Relaxed structures from a DFT study of these cases:
- an O vacancy with added N near the interface of amorphous HfO2 on amorphous InGa3Zn2O8
- an O vacancy near the interface of amorphous HfO2 on amorphous InGa3Zn2O8

They can include metastable forms and reference structures, such as a clean host or a free molecule. Learned potentials proposed many of the starting structures, and made any amorphous part.

A periodic cell (Ga30Hf40In10NO159Zn20, charge +3), relaxed in r2SCAN:
260
Lattice="11 0 0 0 11 0 0 0 25.96" pbc="T T T"
O 6.259 8.43 0
Ga 0.851 4.925 0.136
O 0.616 1.471 0.54
Ga 1.797 9.428 0.576
O 4.361 10.975 0.663
O 4.504 5.757 0.794
Zn 4.831 1.875 0.939
O 10.262 5.886 0.943
O 0.449 8.181 0.881
O 3.411 8.489 0.937
In 9.709 2.463 1.082
O 7.717 9.986 1.305
O 1.815 5.631 1.606
Zn 7.296 0.858 1.727
O 7.185 5.856 1.703
Zn 7.089 7.982 1.747
In 9.798 9.836 1.841
Zn 5.681 4.587 2.037
O 1.052 10.421 1.989
O 3.2 2.008 2.103
Ga 4.507 9.807 2.126
Ga 1.429 1.345 2.236
O 6.196 2.655 2.172
Zn 2.649 3.883 2.253
Ga 0.489 6.845 2.271
O 9.023 7.812 2.327
O 9.356 0.891 2.503
Ga 8.917 5.603 2.503
In 3.464 6.811 2.474
O 8.932 3.72 2.561
O 0.821 3.173 2.678
O 5.258 8.11 2.844
O 5.796 0.096 2.998
O 1.711 7.878 3.217
O 4.048 4.777 3.338
O 3.361 10.25 3.52
Zn 7.535 2.925 3.616
O 10.603 5.853 3.572
Zn 4.136 1.133 3.668
Ga 1.523 9.7 3.741
O 10.291 9.657 4.046
O 1.147 0.773 4.113
Ga 0.258 4.206 4.11
O 8.173 6.047 4.247
In 10.058 0.843 4.537
In 9.039 7.948 4.461
Ga 6.734 10.66 4.492
Ga 5.503 7.851 4.691
O 7.106 8.904 4.73
O 3.622 6.869 4.78
O 8 0.984 4.968
Ga 3.486 4.987 5.126
O 3.656 2.203 5.166
O 10.236 3.085 5.182
O 6.66 3.571 5.166
O 1.641 4.766 5.312
Ga 7.327 5.192 5.582
O 1.617 9.315 5.608
O 6.012 6.45 5.758
O 5.807 0.269 5.98
In 1.972 1.27 5.962
Ga 2.74 7.961 5.967
Zn 5.081 2.939 6.199
O 4.529 8.672 6.286
O 9.675 7.861 6.463
Zn 10.925 9.32 6.54
O 10.751 0.316 6.573
Ga 7.43 1.121 6.77
O 4.061 4.578 6.879
Ga 10.427 3.245 6.998
Ga 4.663 10.35 7.052
Zn 1.418 5.308 7.194
O 2.986 0.048 7.343
O 1.142 2.606 7.288
O 8.189 5.184 7.265
Zn 5.385 7.153 7.364
O 2.04 7.126 7.464
O 9.029 2.204 7.643
O 6.29 2.315 7.606
Ga 8.839 6.873 7.732
O 8.202 10.696 7.779
O 10.798 4.728 8.11
Ga 9.869 0.45 8.242
O 7.187 7.665 8.273
O 0.212 9.75 8.635
O 5.62 10.328 8.623
In 7.676 3.586 8.677
Ga 2.035 10.279 8.749
Ga 4.165 4.622 8.842
O 4.47 6.645 8.919
Ga 7.287 9.454 8.852
Zn 1.799 2.555 9.012
O 3.797 2.795 9.149
Zn 5.427 1.538 9.213
Ga 2.63 7.22 9.284
O 3.271 9.042 9.296
O 9.778 6.977 9.352
O 6.027 4.636 9.545
O 2.445 5.322 9.593
O 1.927 0.653 9.921
Ga 10.312 5.276 9.858
O 9.858 0.915 10.061
O 7.12 2.064 10.148
In 6.26 6.64 10.091
Ga 10.587 8.62 10.054
O 8.771 9.339 10.143
O 8.922 4.128 10.372
Ga 4.61 9.827 10.431
O 1.21 7.707 10.512
O 6.26 8.803 10.543
O 4.799 0.608 10.772
O 1.232 3.004 10.784
Ga 8.271 0.947 11.031
Zn 0.483 0.395 11.114
In 3.289 1.92 11.202
Ga 1.958 4.713 11.394
O 0.095 5.212 11.529
Zn 7.319 3.504 11.584
O 3.646 3.943 11.697
Ga 7.766 9.029 11.683
N 7.859 6.993 11.835
O 0.057 9.535 11.825
O 5.233 6.56 11.893
In 10.321 3.103 12.045
O 3.975 9.231 12.071
O 7.54 10.721 12.29
Ga 1.2 7.981 12.424
O 8.395 2.073 12.52
Ga 4.802 4.958 12.59
O 8.27 6.276 12.669
O 0.02 1.242 12.799
O 2.178 6.285 12.803
O 2.833 0.933 12.95
O 6.335 4.082 13.043
Zn 5.189 8.118 12.952
O 1.357 3.681 13.317
O 10.662 7.348 13.381
Zn 10.435 10.412 13.46
Zn 3.338 10.187 13.568
O 9.79 4.135 13.831
Hf 0.325 5.442 13.842
Hf 1.571 1.903 14.13
O 2.093 8.549 14.062
Hf 7.404 0.873 14.16
O 4.35 5.211 14.408
Hf 3.186 6.87 14.734
O 8.952 10.692 14.684
O 5.716 2.023 14.789
O 4.993 7.944 14.807
Zn 9.581 7.636 14.933
Hf 5.805 4.013 15.119
O 0.582 10.815 15.055
O 6.154 10.591 15.226
O 8.459 2.132 15.388
O 1.702 5.61 15.366
O 3.013 2.353 15.532
O 3.337 10.492 15.474
O 10.191 5.866 15.635
O 0.349 2.239 15.742
O 7.402 5.042 15.65
Hf 9.209 4.048 15.861
O 8.083 8.067 15.972
Hf 9.959 0.836 16.117
Hf 1.617 9.458 16.148
Hf 4.593 0.92 16.153
Hf 6.201 8.845 16.379
O 2.743 7.656 16.592
O 10.978 8.081 16.597
O 5.43 3.974 17.086
O 0.013 4.108 17.125
Hf 0.751 6.169 17.125
Hf 1.844 2.973 17.174
O 5.544 7.166 17.468
O 10.139 10.369 17.499
O 5.973 1.201 17.607
O 8.489 4.255 17.759
Hf 6.876 5.567 17.847
Hf 9.128 8.514 17.781
O 4.929 9.721 17.808
O 9.554 1.832 17.886
O 3.521 1.859 17.905
O 7.466 9.646 17.898
O 2.167 10.104 17.88
O 2.234 4.819 18.024
Hf 3.731 8.07 18.43
O 1.067 1.756 18.559
O 8.264 6.849 18.64
Hf 5.285 2.82 18.831
O 10.788 5.768 18.933
Hf 10.096 3.64 18.954
O 1.693 7.498 18.957
Hf 6.438 10.953 19.217
Hf 10.119 0.424 19.26
Hf 2.701 0.491 19.337
O 6.157 4.712 19.493
O 10.174 8.434 19.53
O 3.9 6.447 19.654
O 6.941 2.076 19.798
Hf 1.822 5.613 19.946
O 4.653 0.934 19.993
O 3.304 9.407 20.067
O 8.388 10.791 20.076
O 0.814 10.768 20.183
O 8.905 4.542 20.317
O 4.187 3.455 20.444
O 0.778 3.898 20.352
O 9.92 2.071 20.47
Hf 9.49 6.519 20.477
Hf 1.003 8.766 20.502
O 6.143 9.757 20.901
O 2.378 1.59 21.146
Hf 4.763 5.34 21.209
Hf 7.581 3.299 21.27
O 0.437 6.802 21.28
O 8.056 7.698 21.308
Hf 0.592 2.292 21.579
O 2.696 5.644 21.76
Hf 8.095 9.649 21.792
Hf 4.389 9.067 21.878
O 10.261 9.471 21.921
Hf 4.216 2.029 22.021
O 6.648 4.938 22.03
O 5.29 7.203 22.033
O 2.299 8.476 22.14
O 6.23 2.178 22.5
O 9.158 5.782 22.526
O 4.254 10.985 22.538
O 8.725 2.83 22.889
O 4.239 3.993 22.91
Hf 7.236 6.723 22.972
Hf 1.65 6.812 23.093
O 0.553 3.482 23.176
O 0.42 0.966 23.286
O 7.13 8.768 23.449
O 8.65 10.794 23.463
Hf 10.635 10.177 23.721
Hf 9.703 4.361 23.825
O 3.192 1.759 24.044
O 0.385 8.266 24.009
O 4.225 8.94 24.04
Hf 7.129 2.238 24.389
O 3.086 6.357 24.443
O 0.293 5.838 24.492
O 5.769 5.984 24.499
Hf 3.951 10.89 24.573
O 6.09 0.361 24.685
Hf 1.298 2.16 24.744
Hf 4.152 4.498 24.787
O 8.414 6.759 24.775
O 8.061 3.993 25.002
O 1.921 10.454 25.032
Hf 7.487 9.97 25.132
O 5.463 3.046 25.406
Hf 10.178 7.412 25.395
Hf 4.608 7.485 25.386
O 10.682 3.534 25.538
O 9.589 9.469 25.472
O 2.35 3.829 25.58
Zn 7.233 5.524 25.795
O 8.209 1.348 25.906

A periodic cell (Ga30Hf40In10NO159Zn20, charge +4, net moment 1 μB), relaxed in r2SCAN:
260
Lattice="11 0 0 0 11 0 0 0 25.96" pbc="T T T"
Ga 0.894 4.881 0.198
O 0.594 1.336 0.426
Ga 1.815 9.349 0.564
O 4.516 5.749 0.73
O 0.647 7.945 0.738
O 4.301 10.996 0.674
O 3.474 8.473 0.927
Zn 4.73 1.908 0.985
O 10.235 5.835 0.956
In 9.691 2.464 1.111
O 7.67 9.972 1.351
O 7.212 5.886 1.648
Zn 7.243 0.864 1.733
O 1.802 5.504 1.726
Zn 7.098 7.981 1.785
In 9.755 9.878 1.872
Zn 5.71 4.593 2.012
O 0.976 10.323 1.96
Ga 4.497 9.781 2.116
Ga 1.364 1.29 2.151
O 3.116 2.022 2.175
O 6.189 2.631 2.155
Ga 0.465 6.795 2.283
O 9.107 7.85 2.321
In 3.45 6.771 2.436
O 9.324 0.892 2.51
O 0.565 3.037 2.484
Ga 8.884 5.578 2.51
O 8.874 3.704 2.632
Zn 2.563 3.834 2.696
O 5.252 8.077 2.845
O 5.759 0.065 3.007
O 1.671 7.863 3.19
O 4.222 4.831 3.325
O 3.322 10.205 3.489
O 10.537 5.825 3.589
Zn 4.085 1.057 3.675
Zn 7.456 2.888 3.657
Ga 1.5 9.676 3.75
Ga 0.125 4.108 3.954
O 1.135 0.768 4.079
O 10.25 9.697 4.13
O 8.072 6.1 4.217
In 10.048 0.88 4.54
In 9.023 7.957 4.464
Ga 6.718 10.642 4.494
O 1.84 4.359 4.683
Ga 5.46 7.825 4.692
O 7.07 8.883 4.747
O 3.551 6.873 4.763
O 7.971 1.013 4.932
Ga 3.522 5.014 5.082
O 3.71 2.127 5.182
O 10.231 3.076 5.202
O 6.628 3.58 5.221
Ga 7.29 5.22 5.581
O 1.588 9.282 5.616
O 5.897 6.397 5.782
In 1.927 1.408 5.924
O 5.811 0.268 5.983
Ga 2.683 7.916 5.996
Zn 5.034 2.954 6.233
O 4.482 8.678 6.281
O 9.633 7.92 6.47
Zn 10.881 9.393 6.493
O 10.83 0.434 6.603
Ga 7.403 1.176 6.729
O 3.814 4.563 6.914
Ga 10.416 3.363 7.007
Ga 4.612 10.378 7.018
O 8.202 5.202 7.241
O 2.945 0.113 7.296
O 1.233 2.872 7.261
Zn 5.37 7.228 7.38
Zn 1.727 5.018 7.544
O 2.031 7.001 7.453
O 6.28 2.347 7.618
O 9.047 2.268 7.64
Ga 8.862 6.88 7.729
O 8.216 10.756 7.703
O 10.797 4.815 8.138
Ga 9.861 0.513 8.233
O 7.181 7.677 8.264
O 0.194 9.761 8.604
O 5.606 10.325 8.586
In 7.69 3.609 8.683
Ga 7.295 9.497 8.748
Ga 2.007 10.292 8.677
Ga 4.211 4.621 8.918
O 4.46 6.651 8.928
Zn 1.819 2.478 9.006
Zn 5.451 1.527 9.218
O 3.825 2.793 9.153
O 3.252 9.056 9.222
Ga 2.615 7.232 9.257
O 9.727 7.018 9.386
O 6.06 4.686 9.543
O 2.452 5.297 9.582
O 1.929 0.641 9.89
Ga 10.289 5.324 9.889
Ga 10.584 8.638 10.03
O 8.76 9.432 10.035
O 9.875 0.967 10.051
In 6.246 6.694 10.092
O 7.126 2.091 10.158
O 8.901 4.174 10.391
Ga 4.577 9.822 10.394
O 1.211 7.705 10.491
O 6.242 8.807 10.536
O 4.803 0.591 10.761
O 1.265 2.983 10.779
Ga 8.292 0.987 11.031
Zn 0.487 0.39 11.096
In 3.307 1.917 11.208
Ga 1.968 4.689 11.413
O 0.11 5.196 11.534
Zn 7.368 3.548 11.605
Ga 7.782 9.109 11.553
O 3.676 3.949 11.673
O 0.025 9.529 11.796
O 5.25 6.538 11.867
O 3.936 9.204 12.026
In 10.353 3.104 12.069
N 8.09 7.303 12.148
O 7.585 10.733 12.289
Ga 1.214 7.977 12.408
O 8.423 2.092 12.529
Ga 4.826 4.953 12.593
O 0.044 1.23 12.787
O 2.198 6.279 12.794
Zn 5.159 8.092 12.918
O 2.863 0.931 12.955
O 6.356 4.079 13.056
O 1.361 3.67 13.309
O 7.919 6.824 13.258
O 10.713 7.348 13.398
Zn 10.445 10.413 13.459
Zn 3.362 10.174 13.554
O 9.784 4.161 13.843
Hf 0.336 5.45 13.845
O 2.11 8.559 14.047
Hf 1.588 1.885 14.137
Hf 7.42 0.891 14.17
O 4.368 5.224 14.405
Hf 3.196 6.881 14.728
O 8.972 10.718 14.693
O 5.73 2.039 14.797
O 4.988 7.973 14.786
Zn 9.508 7.59 14.874
O 0.602 10.845 15.047
Hf 5.826 4.029 15.121
O 6.17 10.611 15.231
O 8.465 2.157 15.401
O 1.717 5.609 15.366
O 3.022 2.362 15.532
O 3.363 10.502 15.464
O 10.2 5.888 15.645
O 0.359 2.265 15.739
O 7.417 5.056 15.693
Hf 9.223 4.07 15.88
O 8.079 8.1 15.973
Hf 9.973 0.866 16.121
Hf 1.633 9.481 16.14
Hf 4.599 0.943 16.153
Hf 6.198 8.865 16.376
O 2.743 7.666 16.589
O 10.994 8.116 16.588
O 5.441 3.974 17.085
O 0.021 4.125 17.13
Hf 0.771 6.215 17.105
Hf 1.856 3.007 17.171
O 5.539 7.171 17.458
O 10.15 10.41 17.51
O 5.971 1.2 17.624
Hf 9.145 8.565 17.735
O 8.507 4.285 17.811
Hf 6.871 5.59 17.843
O 4.939 9.713 17.839
O 3.522 1.886 17.912
O 9.558 1.859 17.9
O 7.473 9.681 17.892
O 2.169 10.159 17.863
O 2.244 4.846 18.026
Hf 3.733 8.074 18.431
O 1.057 1.827 18.582
O 8.28 6.894 18.608
Hf 5.298 2.829 18.833
O 10.802 5.788 18.902
O 1.697 7.525 18.946
Hf 10.125 3.651 18.954
Hf 6.433 10.947 19.236
Hf 10.102 0.447 19.278
Hf 2.692 0.529 19.34
O 6.122 4.749 19.474
O 10.193 8.48 19.504
O 3.893 6.47 19.676
O 6.946 2.079 19.818
Hf 1.82 5.64 19.937
O 4.65 0.928 20.003
O 3.275 9.421 20.072
O 8.388 10.798 20.104
O 0.81 10.805 20.177
O 8.871 4.605 20.338
O 4.195 3.443 20.444
O 0.749 3.936 20.362
Hf 9.53 6.603 20.363
O 9.868 2.111 20.506
Hf 1.037 8.8 20.511
O 6.165 9.747 20.945
O 2.372 1.631 21.151
Hf 4.757 5.306 21.195
Hf 7.617 3.23 21.326
O 0.451 6.842 21.25
O 8.114 7.696 21.325
Hf 0.576 2.32 21.59
O 2.688 5.615 21.754
Hf 8.136 9.652 21.83
Hf 4.384 9.069 21.875
O 10.29 9.508 21.921
Hf 4.212 2.017 22.031
O 6.655 4.891 22.011
O 5.321 7.186 22.02
O 2.311 8.465 22.162
O 9.222 5.596 22.303
O 6.243 2.146 22.516
O 4.223 10.971 22.529
O 4.252 3.979 22.912
Hf 7.193 6.695 22.889
O 8.688 2.855 23.005
Hf 1.657 6.779 23.092
O 0.49 3.48 23.189
O 0.45 0.943 23.255
O 7.263 8.691 23.51
O 8.691 10.775 23.508
Hf 10.676 10.162 23.748
O 0.309 8.2 23.946
O 3.184 1.725 24.045
Hf 9.659 4.37 23.988
O 4.308 8.929 24.022
Hf 7.098 2.189 24.448
O 3.138 6.373 24.405
O 0.345 5.795 24.526
O 5.835 5.974 24.468
O 8.625 6.352 24.512
Hf 3.928 10.863 24.576
O 6.07 0.313 24.681
Hf 1.284 2.17 24.713
Hf 4.139 4.491 24.798
O 1.92 10.31 24.978
O 8.095 3.839 25.234
Hf 7.511 9.98 25.174
O 5.431 3.02 25.421
Hf 10.202 7.374 25.398
Hf 4.667 7.471 25.369
O 2.347 3.825 25.51
O 9.608 9.39 25.533
O 10.705 3.502 25.575
Zn 7.237 5.471 25.759
O 8.198 1.22 25.905
O 6.356 8.36 25.941

A periodic cell (Ga30Hf40In10NO159Zn20, charge +4, net moment 1 μB), relaxed in r2SCAN:
260
Lattice="11 0 0 0 11 0 0 0 25.96" pbc="T T T"
O 6.303 8.428 0.036
Ga 0.848 4.916 0.146
O 0.592 1.455 0.541
Ga 1.799 9.406 0.578
O 4.375 10.976 0.653
O 4.521 5.763 0.807
Zn 4.792 1.892 0.916
O 0.422 8.184 0.905
O 3.423 8.483 0.93
O 10.247 5.889 0.972
In 9.689 2.438 1.074
O 7.636 10.018 1.283
O 1.823 5.627 1.601
Zn 7.225 0.892 1.723
O 7.197 5.84 1.698
Zn 7.08 7.917 1.749
In 9.829 9.824 1.824
O 1.078 10.419 1.984
O 3.196 2.009 2.1
Zn 5.676 4.58 2.057
Ga 4.51 9.809 2.115
Ga 1.428 1.346 2.232
O 6.195 2.643 2.165
Zn 2.646 3.883 2.276
Ga 0.514 6.83 2.28
O 8.949 7.877 2.301
O 9.306 0.837 2.478
Ga 8.928 5.553 2.51
In 3.482 6.81 2.479
O 8.912 3.677 2.562
O 0.818 3.178 2.68
O 5.278 8.117 2.837
O 5.81 0.109 2.992
O 1.733 7.877 3.205
O 4.053 4.776 3.343
O 3.379 10.25 3.518
O 10.6 5.855 3.572
Zn 4.129 1.135 3.675
Zn 7.533 2.892 3.654
Ga 1.532 9.698 3.739
O 10.303 9.64 4.011
O 1.141 0.771 4.101
Ga 0.277 4.208 4.129
O 8.169 6.051 4.221
In 10.056 0.823 4.535
In 9.037 7.951 4.459
Ga 6.739 10.674 4.5
Ga 5.508 7.869 4.698
O 7.115 8.921 4.722
O 3.638 6.88 4.776
O 7.997 1.02 4.948
O 6.625 3.598 5.149
Ga 3.495 5.001 5.136
O 3.644 2.201 5.167
O 10.24 3.084 5.178
O 1.648 4.784 5.319
Ga 7.329 5.202 5.576
O 1.623 9.313 5.598
O 6.032 6.473 5.759
O 5.81 0.287 5.975
In 1.961 1.26 5.965
Ga 2.756 7.97 5.974
Zn 5.066 2.941 6.21
O 4.543 8.683 6.284
O 9.679 7.863 6.453
O 10.753 0.305 6.555
Zn 10.95 9.303 6.568
Ga 7.439 1.14 6.771
O 4.065 4.591 6.881
Ga 10.429 3.254 6.998
Ga 4.673 10.361 7.057
O 8.204 5.184 7.248
Zn 1.438 5.312 7.223
O 2.991 0.046 7.339
O 1.136 2.597 7.29
Zn 5.4 7.157 7.373
O 2.05 7.141 7.466
O 9.03 2.207 7.632
O 6.295 2.331 7.6
Ga 8.849 6.872 7.729
O 8.213 10.698 7.746
O 10.803 4.731 8.11
Ga 9.875 0.454 8.232
O 7.199 7.662 8.275
O 0.232 9.756 8.626
O 5.639 10.342 8.617
In 7.683 3.598 8.68
Ga 7.3 9.46 8.829
Ga 2.054 10.285 8.76
Ga 4.175 4.63 8.853
O 4.48 6.649 8.922
Zn 1.805 2.563 9.013
O 3.804 2.801 9.141
Zn 5.437 1.55 9.213
O 9.801 6.986 9.338
Ga 2.646 7.23 9.289
O 3.296 9.05 9.295
O 6.039 4.648 9.548
O 2.444 5.326 9.58
O 1.937 0.66 9.926
Ga 10.316 5.284 9.861
O 9.867 0.924 10.048
Ga 10.604 8.624 10.046
O 7.13 2.073 10.143
In 6.264 6.649 10.113
O 8.788 9.357 10.106
O 8.924 4.141 10.373
Ga 4.626 9.836 10.438
O 1.229 7.72 10.512
O 6.274 8.809 10.54
O 4.813 0.617 10.771
O 1.229 3.011 10.78
Ga 8.283 0.96 11.026
Zn 0.485 0.402 11.111
In 3.296 1.921 11.202
Ga 1.958 4.718 11.39
O 0.1 5.223 11.529
Zn 7.324 3.514 11.588
Ga 7.796 9.044 11.644
O 3.645 3.946 11.684
O 0.052 9.538 11.815
O 5.192 6.562 11.879
N 7.882 7.045 11.863
In 10.328 3.109 12.046
O 3.99 9.246 12.077
O 7.573 10.717 12.286
Ga 1.208 7.989 12.425
O 8.399 2.079 12.518
Ga 4.797 4.958 12.587
O 8.244 6.341 12.743
O 0.027 1.245 12.8
O 2.179 6.291 12.806
O 2.847 0.941 12.956
O 6.332 4.088 13.042
Zn 5.18 8.108 12.953
O 1.359 3.689 13.314
O 10.675 7.362 13.389
Zn 10.438 10.413 13.458
Zn 3.347 10.194 13.575
O 9.791 4.141 13.829
Hf 0.325 5.451 13.839
Hf 1.579 1.913 14.125
O 2.104 8.556 14.064
Hf 7.413 0.874 14.159
O 4.344 5.21 14.406
Hf 3.187 6.869 14.733
O 8.955 10.69 14.686
O 5.727 2.028 14.785
O 4.995 7.944 14.811
Zn 9.573 7.639 14.925
Hf 5.801 4.017 15.116
O 0.58 10.803 15.054
O 6.157 10.595 15.231
O 8.47 2.134 15.384
O 1.701 5.611 15.367
O 3.025 2.369 15.527
O 3.342 10.498 15.485
O 10.188 5.873 15.634
O 0.371 2.223 15.75
O 7.395 5.048 15.657
Hf 9.201 4.059 15.852
O 8.082 8.069 15.974
Hf 9.965 0.833 16.114
Hf 4.593 0.934 16.141
Hf 1.619 9.456 16.146
Hf 6.203 8.844 16.378
O 2.744 7.652 16.596
O 10.981 8.081 16.604
O 5.432 3.97 17.091
O 0.01 4.107 17.116
Hf 0.75 6.17 17.119
Hf 1.846 2.973 17.169
O 5.545 7.158 17.469
O 10.139 10.368 17.502
O 5.963 1.195 17.611
O 8.489 4.251 17.759
Hf 6.875 5.56 17.849
Hf 9.132 8.513 17.777
O 4.941 9.704 17.84
O 9.554 1.828 17.887
O 3.514 1.855 17.903
O 7.47 9.646 17.899
O 2.167 10.1 17.885
O 2.231 4.815 18.029
Hf 3.736 8.059 18.427
O 1.061 1.767 18.572
O 8.268 6.845 18.641
Hf 5.277 2.815 18.829
Hf 10.097 3.635 18.943
O 10.794 5.761 18.935
O 1.696 7.49 18.963
Hf 6.424 10.938 19.208
Hf 10.112 0.422 19.258
Hf 2.685 0.492 19.33
O 6.163 4.697 19.505
O 10.175 8.43 19.535
O 3.903 6.438 19.658
O 6.929 2.064 19.802
Hf 1.822 5.605 19.944
O 4.636 0.931 20.002
O 3.292 9.391 20.077
O 8.382 10.783 20.076
O 0.806 10.763 20.183
O 8.903 4.539 20.309
O 4.17 3.455 20.439
O 0.768 3.9 20.369
O 9.902 2.069 20.475
Hf 9.495 6.515 20.463
Hf 1.012 8.762 20.496
O 6.14 9.753 20.914
O 2.358 1.588 21.154
Hf 7.583 3.3 21.249
Hf 4.76 5.335 21.205
O 0.436 6.805 21.288
O 8.057 7.693 21.307
Hf 0.573 2.296 21.579
O 2.695 5.65 21.769
Hf 8.1 9.643 21.776
Hf 4.385 9.061 21.869
O 10.256 9.474 21.933
Hf 4.196 2.019 22.001
O 6.642 4.928 22.039
O 5.294 7.197 22.038
O 2.289 8.481 22.166
O 6.213 2.181 22.496
O 9.158 5.767 22.518
O 4.227 10.976 22.535
O 8.699 2.835 22.899
O 4.225 3.984 22.909
Hf 7.24 6.706 22.954
Hf 1.638 6.813 23.089
O 0.525 3.479 23.19
O 0.41 0.962 23.296
O 7.147 8.752 23.461
O 8.642 10.804 23.463
Hf 10.635 10.171 23.727
Hf 9.686 4.361 23.837
O 0.36 8.257 24.027
O 4.261 8.935 24.05
O 3.173 1.754 24.053
Hf 7.1 2.224 24.357
O 0.29 5.837 24.515
O 5.772 5.978 24.506
O 3.089 6.37 24.46
O 6.071 0.362 24.649
Hf 3.926 10.885 24.564
Hf 1.281 2.165 24.743
Hf 4.137 4.491 24.776
O 8.421 6.691 24.77
O 1.911 10.422 25.027
O 8.071 3.928 25.056
Hf 7.479 9.988 25.076
O 5.454 3.045 25.395
Hf 10.158 7.398 25.408
Hf 4.61 7.471 25.377
O 9.561 9.469 25.497
O 10.673 3.533 25.556
O 2.345 3.826 25.577
Zn 7.221 5.473 25.789
O 8.156 1.282 25.934
